Relaxed structures from a DFT study of a Si dangling bond (backed by three Si) near the interface of Al2O3 on Si(001)

They can include metastable forms and reference structures, such as a clean host or a free molecule. Learned potentials proposed many of the starting structures, and made any amorphous part.

A reaction's end (Al54FH5O93Si104), relaxed in r2SCAN:
257
Lattice="10.8885 0 0 0 10.8885 0 0.0498 0.3116 31.9149" pbc="T T T"
O 1.438 4.237 0.04
O 4.028 7.094 0.107
Si 8.361 2.577 0.542
Si 0.226 5.29 0.522
Si 5.1 5.921 0.528
Si 6.001 10.425 0.491
Si 7.732 8.76 0.634
Si 10.688 0.441 0.677
Si 2.555 3.185 0.687
Si 3.037 8.253 0.72
Si 6.859 1.336 1.835
Si 1.373 6.959 1.8
Si 6.799 6.973 1.835
Si 9.554 4.164 1.87
Si 9.488 9.696 1.876
Si 1.426 1.548 1.952
Si 4.097 4.338 1.973
Si 4.309 9.678 1.999
Si 5.508 2.84 3.142
Si 2.837 0.156 3.227
Si 8.198 5.591 3.156
Si 0.028 8.314 3.165
Si 8.2 0.136 3.34
Si 10.889 2.856 3.314
Si 2.701 5.659 3.301
Si 5.54 8.269 3.369
Si 6.848 4.218 4.535
Si 1.411 9.675 4.541
Si 4.15 1.541 4.591
Si 1.376 4.25 4.634
Si 9.552 6.96 4.554
Si 9.559 1.501 4.673
Si 4.099 6.959 4.663
Si 6.877 9.644 4.701
Si 5.485 5.563 5.938
Si 0.066 0.127 5.953
Si 5.484 0.162 5.98
Si 2.765 2.879 5.957
Si 8.187 2.892 5.968
Si 0.015 5.617 5.964
Si 2.743 8.34 5.969
Si 8.242 8.286 6.006
Si 1.406 1.503 7.318
Si 6.845 1.524 7.343
Si 4.127 4.231 7.314
Si 9.552 4.248 7.327
Si 6.84 6.924 7.324
Si 1.394 6.972 7.329
Si 4.106 9.687 7.332
Si 9.604 9.67 7.332
Si 2.748 0.145 8.695
Si 8.233 0.15 8.677
Si 0.027 2.865 8.671
Si 5.473 2.888 8.686
Si 2.773 5.599 8.668
Si 8.202 5.59 8.701
Si 0.054 8.329 8.702
Si 5.478 8.308 8.672
Si 4.111 1.516 10.019
Si 1.394 4.239 10.011
Si 9.564 6.981 10.035
Si 6.863 9.67 10.021
Si 9.568 1.51 10.075
Si 6.843 4.231 10.058
Si 4.132 6.944 10.056
Si 1.391 9.683 10.084
Si 5.514 0.181 11.34
Si 2.736 2.861 11.363
Si 8.173 2.858 11.429
Si 0.037 5.614 11.359
Si 5.533 5.615 11.432
Si 2.757 8.299 11.408
Si 8.21 8.32 11.417
Si 0.025 0.147 11.466
Si 4.15 4.181 12.678
Si 9.533 4.292 12.704
Si 4.185 9.69 12.655
Si 1.4 1.539 12.792
Si 6.818 1.482 12.814
Si 1.374 6.937 12.766
Si 6.909 6.968 12.84
Si 9.515 9.677 12.833
Si 2.816 5.53 13.993
Si 2.863 11.019 14.028
Si 5.438 2.863 14.145
Si 10.839 2.953 14.063
Si 5.538 8.427 14.082
Si 8.273 5.577 14.23
Si 10.869 8.273 14.154
Si 8.125 11.019 14.246
Si 4.157 6.984 15.232
Si 1.448 9.686 15.316
Si 1.436 4.227 15.366
Si 9.434 1.656 15.484
Si 6.788 4.214 15.518
Si 4.109 1.472 15.552
Si 9.597 6.95 15.695
Si 6.756 9.676 15.717
Si 0.467 0.649 16.283
Si 2.172 2.312 16.532
Si 5.671 5.927 16.65
Si 2.714 8.185 16.579
Si 0.551 5.864 16.771
Si 7.869 2.73 17.018
Si 7.972 8.107 17.039
Si 5.569 0.406 17.107
O 1.583 7.103 17.102
O 6.846 6.91 17.305
O 6.941 1.365 17.51
H 10.71 2.909 17.486
H 4.868 5.385 17.763
O 3.653 8.741 17.754
F 0.223 0.362 17.911
H 10.16 3.135 17.944
O 2.117 2.298 18.195
O 0.538 5.139 18.234
O 8.197 3.38 18.442
O 8.535 8.767 18.398
O 5.177 0.361 18.738
Al 1.605 0.773 19.306
Al 1.08 3.583 19.27
Al 7.031 0.891 19.42
O 1.756 9.924 19.382
Al 3.674 8.372 19.453
O 8.794 0.64 19.624
O 2.526 4.597 19.633
O 5.407 7.655 19.6
O 5.473 4.702 19.83
Al 1.188 6.026 19.775
O 0.441 2.015 19.88
O 7.928 5.647 19.854
Al 8.681 9.654 19.941
Al 6.263 6.205 20.006
O 2.287 7.426 20.013
O 10.722 7.206 20.138
Al 7.569 3.805 20.15
O 6.559 2.291 20.323
O 6.924 10.17 20.303
Al 4.451 0.228 20.441
Al 0.909 8.744 20.395
O 2.924 1.089 20.492
Al 3.952 4.422 20.585
O 0.264 4.661 20.555
Al 9.836 1.601 20.691
Al 9.131 6.653 20.705
O 4.296 9.425 20.742
O 10.247 9.684 20.776
Al 6.019 8.736 20.971
O 9.048 3.143 21.145
O 8.126 8.144 21.087
O 4.161 3.044 21.656
O 6.134 6.638 21.774
O 5.25 0.73 21.954
Al 2.822 1.926 22.044
O 3.439 5.504 22
Al 5.863 2.492 22.094
O 6.926 4.063 22.057
Al 10.438 4.478 22.133
O 1.397 9.178 22.14
O 10.528 0.934 22.164
O 9.082 5.706 22.23
O 1.544 3.143 22.389
Al 10.674 10.021 22.549
Al 4.683 6.476 22.743
O 6.255 9.146 22.744
O 7.388 1.678 22.92
Al 8.208 8.457 22.897
Al 6.699 10.939 22.949
Al 8.339 3.134 22.96
Al 2.198 4.672 22.977
O 0.742 5.636 23.023
Al 7.236 5.583 23.096
O 10.003 8.293 23.163
O 2.155 0.913 23.302
O 4.011 7.962 23.275
O 8.385 10.221 23.3
O 10.085 3.233 23.427
Al 2.447 8.741 23.433
Al 0.467 1.906 23.479
Al 10.916 6.996 23.948
O 5.299 2.723 23.987
O 5.504 5.57 23.98
O 7.666 7.152 23.964
O 7.955 4.351 24.307
Al 4.99 9.183 24.288
O 10.855 10.686 24.313
O 3.001 4.147 24.437
O 5.744 10.825 24.522
O 1.484 7.815 24.597
Al 4.768 4.208 24.711
O 3.199 9.767 24.71
Al 9.206 10.444 24.874
Al 2.066 0.411 25.05
Al 5.039 1.407 25.095
O 1.007 2.077 25.27
O 10.268 6.143 25.349
Al 8.878 5.058 25.589
O 3.399 1.552 25.667
Al 7.408 7.673 25.652
O 5.72 8.289 25.654
O 8.582 9.02 25.733
Al 2.319 3.137 25.84
O 8.587 0.594 26.193
Al 2.002 8.428 26.222
O 7.731 6.093 26.449
O 4.514 4.339 26.489
O 1.456 10.203 26.474
O 5.855 1.986 26.569
O 1.858 4.891 26.577
O 9.876 4.216 26.808
O 3.477 7.43 26.765
Al 0.286 5.734 26.913
Al 3.409 5.694 27.064
Al 7.356 1.353 27.156
O 0.799 7.506 27.196
Al 5.195 8.106 27.426
Al 8.238 9.737 27.385
O 2.749 2.872 27.722
Al 4.734 2.858 27.687
O 7.245 8.282 27.698
Al 0.419 10.844 27.766
Al 9.672 2.962 27.981
O 9.944 9.712 27.99
O 7.959 2.638 28.154
Al 7.615 6.58 28.176
O 7.057 10.88 28.214
O 10.625 1.511 28.33
O 5.655 6.529 28.262
O 4.682 9.419 28.387
O 9.431 6.885 28.547
Al 10.649 8.117 28.504
O 0.509 5.22 28.683
O 4.436 1.348 28.787
Al 1.907 4.188 28.832
O 3.324 5.265 28.844
Al 2.708 1.536 28.952
O 5.607 3.766 28.962
O 1.805 10.936 28.953
Al 5.457 10.748 29.119
O 7.958 5.211 29.291
Al 5.006 5.388 29.419
Al 7.293 3.619 29.52
Al 9.808 5.397 29.616
O 9.892 3.5 29.674
O 1.644 2.698 29.878
O 0.584 8.566 29.902
Al 10.854 2.073 30.171
Al 1.406 9.937 30.388
O 5.71 10.91 30.838
O 0.388 0.427 31.03
O 5.527 5.556 31.035
O 7.53 3.148 31.148
O 10.281 6.005 31.167
H 8.2 8.695 31.163
H 3.419 2.871 31.522
O 2.625 9.63 31.519
O 9.784 1.989 31.883

A reaction's end (Al54FH5O93Si104), relaxed in r2SCAN:
257
Lattice="10.8885 0 0 0 10.8885 0 0.0498 0.3116 31.9149" pbc="T T T"
O 1.46 4.255 0.023
O 4.044 7.1 0.101
Si 8.373 2.584 0.548
Si 0.244 5.302 0.519
Si 5.113 5.925 0.527
Si 6.011 10.438 0.488
Si 7.744 8.772 0.63
Si 10.701 0.442 0.68
Si 2.571 3.199 0.683
Si 3.05 8.261 0.706
Si 6.873 1.343 1.84
Si 1.39 6.969 1.799
Si 6.815 6.98 1.83
Si 1.441 1.558 1.947
Si 9.574 4.172 1.868
Si 9.5 9.701 1.88
Si 4.112 4.348 1.977
Si 4.319 9.687 1.992
Si 5.525 2.849 3.147
Si 2.853 0.167 3.225
Si 8.217 5.6 3.155
Si 0.045 8.323 3.168
Si 8.216 0.144 3.345
Si 0.019 2.865 3.314
Si 2.717 5.67 3.304
Si 5.554 8.278 3.363
Si 6.869 4.227 4.537
Si 1.431 9.685 4.543
Si 4.167 1.548 4.594
Si 1.394 4.258 4.637
Si 9.57 6.967 4.557
Si 9.579 1.51 4.676
Si 4.119 6.969 4.665
Si 6.892 9.65 4.702
Si 5.506 5.573 5.941
Si 0.087 0.138 5.957
Si 5.504 0.17 5.984
Si 2.785 2.888 5.96
Si 8.209 2.902 5.973
Si 0.035 5.624 5.968
Si 2.764 8.35 5.973
Si 8.26 8.294 6.008
Si 1.429 1.512 7.326
Si 6.867 1.531 7.347
Si 4.149 4.239 7.318
Si 9.575 4.257 7.335
Si 6.862 6.932 7.33
Si 1.417 6.978 7.333
Si 4.128 9.696 7.339
Si 9.625 9.679 7.334
Si 2.773 0.156 8.704
Si 8.257 0.159 8.682
Si 0.053 2.876 8.681
Si 5.497 2.897 8.691
Si 2.798 5.606 8.676
Si 8.225 5.601 8.709
Si 0.077 8.337 8.703
Si 5.501 8.317 8.68
Si 4.142 1.525 10.031
Si 1.423 4.246 10.026
Si 9.59 6.993 10.042
Si 6.891 9.676 10.028
Si 9.593 1.519 10.082
Si 6.867 4.238 10.064
Si 4.155 6.952 10.066
Si 1.415 9.688 10.086
Si 5.549 0.188 11.351
Si 2.766 2.863 11.382
Si 8.2 2.87 11.438
Si 0.065 5.63 11.367
Si 5.559 5.622 11.44
Si 2.779 8.309 11.417
Si 8.238 8.331 11.43
Si 0.051 0.151 11.469
Si 4.178 4.193 12.694
Si 9.561 4.309 12.708
Si 4.21 9.702 12.66
Si 1.428 1.528 12.803
Si 6.856 1.488 12.83
Si 1.391 6.958 12.783
Si 6.941 6.971 12.848
Si 9.542 9.693 12.85
Si 10.862 2.949 14.047
Si 2.835 5.545 14.001
Si 5.565 8.435 14.077
Si 2.884 11 14.054
Si 5.477 2.867 14.155
Si 8.313 5.593 14.247
Si 10.889 8.298 14.183
Si 8.172 0.152 14.28
Si 4.194 6.988 15.232
Si 1.451 4.213 15.346
Si 1.473 9.682 15.371
Si 9.521 1.668 15.525
Si 6.857 4.189 15.524
Si 4.132 1.486 15.554
Si 9.619 6.978 15.729
Si 6.782 9.678 15.714
Si 0.534 0.663 16.365
Si 2.203 2.337 16.549
Si 5.682 5.873 16.621
Si 2.716 8.129 16.596
Si 0.547 5.815 16.757
Si 5.608 0.425 17.088
Si 7.965 2.726 17.05
O 1.717 6.918 17.117
Si 7.938 8.086 17.061
O 6.832 6.867 17.29
O 6.974 1.381 17.517
H 4.857 5.326 17.718
F 0.038 8.967 17.697
H 0.238 0.523 17.822
O 3.558 8.756 17.818
O 2.192 2.389 18.225
O 0.417 5.067 18.215
H 0.693 9.532 18.331
O 8.283 3.345 18.487
O 8.324 8.732 18.479
O 5.212 0.35 18.736
Al 1.594 0.898 19.247
Al 1.053 3.647 19.239
O 1.398 10.044 19.271
Al 7.014 0.883 19.419
Al 3.744 8.244 19.453
O 8.774 0.598 19.608
O 2.496 4.691 19.588
O 5.439 7.621 19.583
O 0.331 2.074 19.683
O 5.417 4.696 19.815
Al 1.151 6.049 19.763
O 7.916 5.614 19.869
Al 6.254 6.157 20.015
O 2.228 7.496 20
Al 8.616 9.633 19.966
Al 7.613 3.777 20.149
O 10.684 7.188 20.168
O 6.564 2.292 20.32
Al 0.825 8.742 20.426
O 6.89 10.198 20.419
Al 4.442 11.073 20.418
O 2.871 1.002 20.485
Al 9.82 1.607 20.626
Al 3.9 4.425 20.563
O 0.281 4.668 20.586
Al 9.098 6.631 20.73
O 4.271 9.379 20.709
O 10.149 9.613 20.826
Al 6.024 8.684 21.001
O 8.06 8.105 21.121
O 9.054 3.133 21.166
O 4.116 3.021 21.601
O 6.083 6.63 21.771
O 5.181 0.733 21.943
O 10.611 0.929 22.034
Al 2.812 1.874 22.046
O 3.401 5.489 21.997
Al 5.831 2.497 22.067
O 6.912 4.057 22.057
Al 10.423 4.432 22.148
O 1.367 9.22 22.127
O 9.068 5.681 22.25
O 1.527 3.09 22.379
Al 10.613 10.042 22.535
Al 4.638 6.465 22.751
O 6.205 9.124 22.768
O 7.351 1.661 22.897
Al 8.202 8.44 22.918
Al 6.658 10.92 22.886
Al 8.313 3.111 22.974
Al 2.168 4.627 22.967
O 0.715 5.593 23.061
Al 7.212 5.568 23.108
O 9.992 8.296 23.194
O 8.353 10.217 23.247
O 2.175 0.869 23.332
O 3.97 7.961 23.268
O 10.061 3.162 23.445
Al 2.423 8.775 23.424
Al 0.426 1.805 23.507
O 5.282 2.733 23.96
O 5.479 5.569 23.981
Al 10.903 6.981 23.956
O 7.645 7.138 23.973
O 10.732 10.83 24.247
O 7.939 4.335 24.317
Al 4.981 9.176 24.288
O 2.989 4.128 24.422
O 5.739 10.828 24.501
O 1.46 7.84 24.58
Al 4.746 4.205 24.708
O 3.205 9.756 24.739
Al 9.118 10.498 24.843
Al 2.155 0.449 25.094
Al 5.081 1.424 25.087
O 1.045 2.057 25.29
O 10.242 6.153 25.362
Al 8.861 5.055 25.598
O 3.452 1.58 25.704
Al 7.391 7.675 25.662
O 5.702 8.284 25.657
O 8.534 9.057 25.698
Al 2.311 3.168 25.853
O 8.559 0.625 26.19
Al 1.998 8.442 26.203
O 1.429 10.225 26.433
O 4.485 4.346 26.485
O 1.842 4.919 26.537
O 7.712 6.09 26.453
O 5.878 2.028 26.559
O 9.866 4.218 26.815
O 3.463 7.438 26.767
Al 0.276 5.743 26.916
Al 3.38 5.703 27.064
Al 7.352 1.378 27.181
O 0.795 7.522 27.183
Al 5.175 8.108 27.425
Al 8.221 9.753 27.368
O 2.724 2.898 27.736
Al 4.721 2.866 27.675
O 7.251 8.285 27.683
Al 0.403 10.861 27.742
Al 9.669 2.977 28.001
O 9.931 9.721 27.958
O 7.958 2.649 28.188
Al 7.612 6.585 28.178
O 7.044 10.888 28.211
O 10.612 1.518 28.339
O 5.652 6.543 28.269
O 4.677 9.425 28.387
O 9.436 6.882 28.529
Al 10.639 8.131 28.485
O 0.516 5.225 28.681
O 4.426 1.354 28.767
O 3.311 5.279 28.848
Al 2.697 1.541 28.945
Al 1.903 4.192 28.89
O 1.795 10.938 28.927
O 5.595 3.776 28.956
Al 5.449 10.756 29.12
O 7.958 5.223 29.301
Al 4.996 5.399 29.418
Al 7.276 3.638 29.538
Al 9.813 5.408 29.62
O 9.909 3.515 29.687
O 1.645 2.687 29.901
O 0.565 8.58 29.886
Al 10.848 2.072 30.184
Al 1.405 9.94 30.372
O 5.71 10.93 30.835
O 0.396 0.426 31.03
O 5.53 5.553 31.032
O 7.536 3.161 31.158
O 10.297 6.022 31.164
H 8.215 8.71 31.159
H 3.44 2.892 31.518
O 2.635 9.621 31.488
O 9.791 1.988 31.882

A reaction's end (Al54FH5O93Si104), relaxed in r2SCAN:
257
Lattice="10.8885 0 0 0 10.8885 0 0.0498 0.3116 31.9149" pbc="T T T"
O 1.452 4.248 0.032
O 4.038 7.099 0.103
Si 8.371 2.582 0.545
Si 0.238 5.299 0.521
Si 5.109 5.925 0.528
Si 6.009 10.434 0.489
Si 7.74 8.767 0.631
Si 10.698 0.444 0.677
Si 2.566 3.193 0.684
Si 3.046 8.26 0.709
Si 6.869 1.341 1.836
Si 1.385 6.967 1.797
Si 6.809 6.979 1.831
Si 1.436 1.555 1.948
Si 9.567 4.17 1.868
Si 9.496 9.7 1.875
Si 4.107 4.345 1.974
Si 4.316 9.684 1.994
Si 5.519 2.845 3.143
Si 2.847 0.163 3.224
Si 8.21 5.597 3.154
Si 0.039 8.32 3.164
Si 8.211 0.141 3.34
Si 0.012 2.862 3.312
Si 2.711 5.666 3.3
Si 5.548 8.275 3.365
Si 6.861 4.223 4.533
Si 1.423 9.681 4.539
Si 4.161 1.545 4.59
Si 1.387 4.255 4.633
Si 9.563 6.964 4.553
Si 9.571 1.507 4.671
Si 4.11 6.965 4.662
Si 6.886 9.649 4.699
Si 5.497 5.568 5.936
Si 0.078 0.134 5.951
Si 5.496 0.167 5.98
Si 2.777 2.885 5.955
Si 8.2 2.898 5.967
Si 0.027 5.621 5.963
Si 2.754 8.345 5.968
Si 8.252 8.29 6.005
Si 1.42 1.508 7.317
Si 6.858 1.528 7.342
Si 4.14 4.236 7.313
Si 9.565 4.253 7.329
Si 6.851 6.928 7.323
Si 1.405 6.976 7.329
Si 4.118 9.691 7.332
Si 9.616 9.677 7.328
Si 2.762 0.151 8.695
Si 8.246 0.153 8.676
Si 0.042 2.869 8.671
Si 5.487 2.893 8.685
Si 2.786 5.602 8.668
Si 8.213 5.596 8.7
Si 0.065 8.338 8.699
Si 5.489 8.311 8.673
Si 4.13 1.518 10.02
Si 1.411 4.24 10.012
Si 9.571 6.994 10.032
Si 6.877 9.671 10.02
Si 9.584 1.512 10.075
Si 6.857 4.235 10.057
Si 4.141 6.948 10.058
Si 1.404 9.688 10.082
Si 5.533 0.18 11.342
Si 0.048 5.627 11.344
Si 2.758 2.86 11.365
Si 8.188 2.861 11.426
Si 5.545 5.619 11.431
Si 2.766 8.305 11.411
Si 8.217 8.326 11.426
Si 0.039 0.147 11.469
Si 4.172 4.182 12.68
Si 9.543 4.312 12.684
Si 4.2 9.693 12.657
Si 1.42 1.535 12.792
Si 6.841 1.478 12.815
Si 1.375 6.944 12.763
Si 6.91 6.973 12.849
Si 9.524 9.685 12.843
Si 10.862 2.981 14.025
Si 2.827 5.539 13.975
Si 2.883 11.01 14.041
Si 5.469 2.858 14.143
Si 5.536 8.428 14.101
Si 8.278 5.576 14.225
Si 10.864 8.269 14.166
Si 8.147 0.143 14.268
Si 4.148 6.973 15.241
Si 1.456 4.233 15.34
Si 1.46 9.667 15.322
Si 4.14 1.478 15.55
Si 9.501 1.704 15.469
Si 6.831 4.188 15.522
Si 9.584 6.935 15.709
Si 6.767 9.656 15.744
Si 0.538 0.689 16.23
Si 2.214 2.344 16.523
Si 5.644 5.859 16.634
Si 2.681 8.137 16.607
Si 0.523 5.811 16.766
H 8.949 10.516 16.846
Si 5.604 0.43 17.108
Si 7.951 2.737 17.053
Si 7.929 8.031 17.09
O 1.563 7.04 17.155
O 6.798 6.839 17.327
O 6.964 1.397 17.523
H 9.098 10.718 17.542
H 4.82 5.285 17.717
O 3.62 8.71 17.771
F 0.3 0.393 17.861
O 2.125 2.328 18.182
O 0.453 5.028 18.203
O 8.29 3.363 18.478
O 8.456 8.611 18.498
O 5.197 0.367 18.744
Al 1.581 0.783 19.279
Al 1.068 3.592 19.258
Al 7.015 0.876 19.442
O 1.715 9.934 19.388
Al 3.671 8.342 19.465
O 8.777 0.594 19.631
O 2.509 4.627 19.598
O 5.396 7.649 19.607
O 0.38 2.035 19.776
O 5.433 4.713 19.816
Al 1.172 6.018 19.763
O 7.918 5.631 19.865
Al 6.251 6.192 20.004
O 2.268 7.422 20.025
Al 8.642 9.596 19.983
O 10.708 7.189 20.114
Al 7.616 3.794 20.155
O 6.575 2.301 20.32
O 6.906 10.154 20.349
Al 4.415 0.223 20.433
Al 0.895 8.737 20.395
O 2.889 1.096 20.483
Al 3.921 4.429 20.574
O 0.276 4.661 20.572
Al 9.826 1.598 20.657
Al 9.127 6.632 20.712
O 4.271 9.42 20.744
O 10.219 9.638 20.783
Al 5.989 8.714 20.997
O 8.115 8.114 21.128
O 9.061 3.134 21.167
O 4.138 3.044 21.642
O 6.112 6.64 21.773
O 5.23 0.737 21.933
Al 2.797 1.925 22.046
O 3.416 5.499 22
O 10.58 0.922 22.086
Al 5.85 2.503 22.078
O 6.926 4.063 22.057
Al 10.448 4.435 22.149
O 1.385 9.182 22.145
O 9.089 5.685 22.239
O 1.516 3.131 22.39
Al 10.657 10.024 22.53
Al 4.663 6.468 22.744
O 6.223 9.139 22.761
O 7.371 1.672 22.911
Al 8.211 8.447 22.917
Al 6.676 10.934 22.92
Al 8.328 3.124 22.974
Al 2.184 4.655 22.98
O 0.729 5.616 23.053
Al 7.231 5.579 23.098
O 10.003 8.306 23.193
O 2.171 0.904 23.323
O 3.995 7.956 23.28
O 8.363 10.221 23.269
Al 2.442 8.753 23.433
Al 0.429 1.821 23.517
O 10.071 3.179 23.454
O 5.3 2.733 23.976
O 5.496 5.571 23.979
Al 10.914 6.993 23.956
O 7.661 7.144 23.973
O 7.95 4.349 24.314
Al 4.991 9.181 24.288
O 10.783 10.793 24.27
O 3 4.136 24.433
O 5.745 10.831 24.514
O 1.478 7.828 24.598
Al 4.763 4.21 24.71
O 3.212 9.767 24.72
Al 9.157 10.479 24.851
Al 2.138 0.438 25.078
Al 5.074 1.423 25.094
O 1.037 2.06 25.299
O 10.257 6.156 25.362
Al 8.873 5.062 25.595
O 3.442 1.573 25.694
Al 7.404 7.677 25.66
O 5.716 8.29 25.659
O 8.561 9.044 25.712
Al 2.321 3.157 25.851
O 8.574 0.612 26.193
Al 2.004 8.436 26.219
O 1.449 10.216 26.447
O 4.505 4.348 26.489
O 7.725 6.095 26.455
O 5.877 2.015 26.568
O 1.854 4.909 26.56
O 9.875 4.223 26.814
O 3.475 7.438 26.77
Al 0.285 5.743 26.918
Al 3.398 5.703 27.065
Al 7.361 1.37 27.174
O 0.802 7.517 27.198
Al 5.19 8.111 27.427
Al 8.235 9.751 27.373
O 2.742 2.891 27.733
Al 4.733 2.866 27.681
O 7.255 8.289 27.691
Al 0.415 10.86 27.744
Al 9.676 2.976 27.993
O 9.944 9.723 27.971
O 7.965 2.648 28.175
Al 7.618 6.588 28.18
O 7.056 10.889 28.216
O 10.623 1.52 28.335
O 5.66 6.543 28.27
O 4.684 9.426 28.389
O 9.438 6.889 28.542
Al 10.647 8.13 28.498
O 0.517 5.226 28.686
O 4.436 1.354 28.777
O 3.322 5.278 28.848
Al 2.707 1.541 28.948
Al 1.91 4.194 28.863
O 1.803 10.94 28.935
O 5.606 3.775 28.96
Al 5.458 10.756 29.119
O 7.963 5.222 29.3
Al 5.006 5.398 29.419
Al 7.288 3.633 29.53
Al 9.814 5.407 29.62
O 9.905 3.512 29.684
O 1.65 2.695 29.891
O 0.573 8.577 29.901
Al 10.856 2.075 30.176
Al 1.409 9.943 30.377
O 5.713 10.924 30.837
O 0.397 0.431 31.029
O 5.532 5.555 31.036
O 7.535 3.157 31.154
O 10.291 6.018 31.168
H 8.209 8.703 31.16
H 3.434 2.883 31.521
O 2.635 9.629 31.5
O 9.789 1.989 31.883
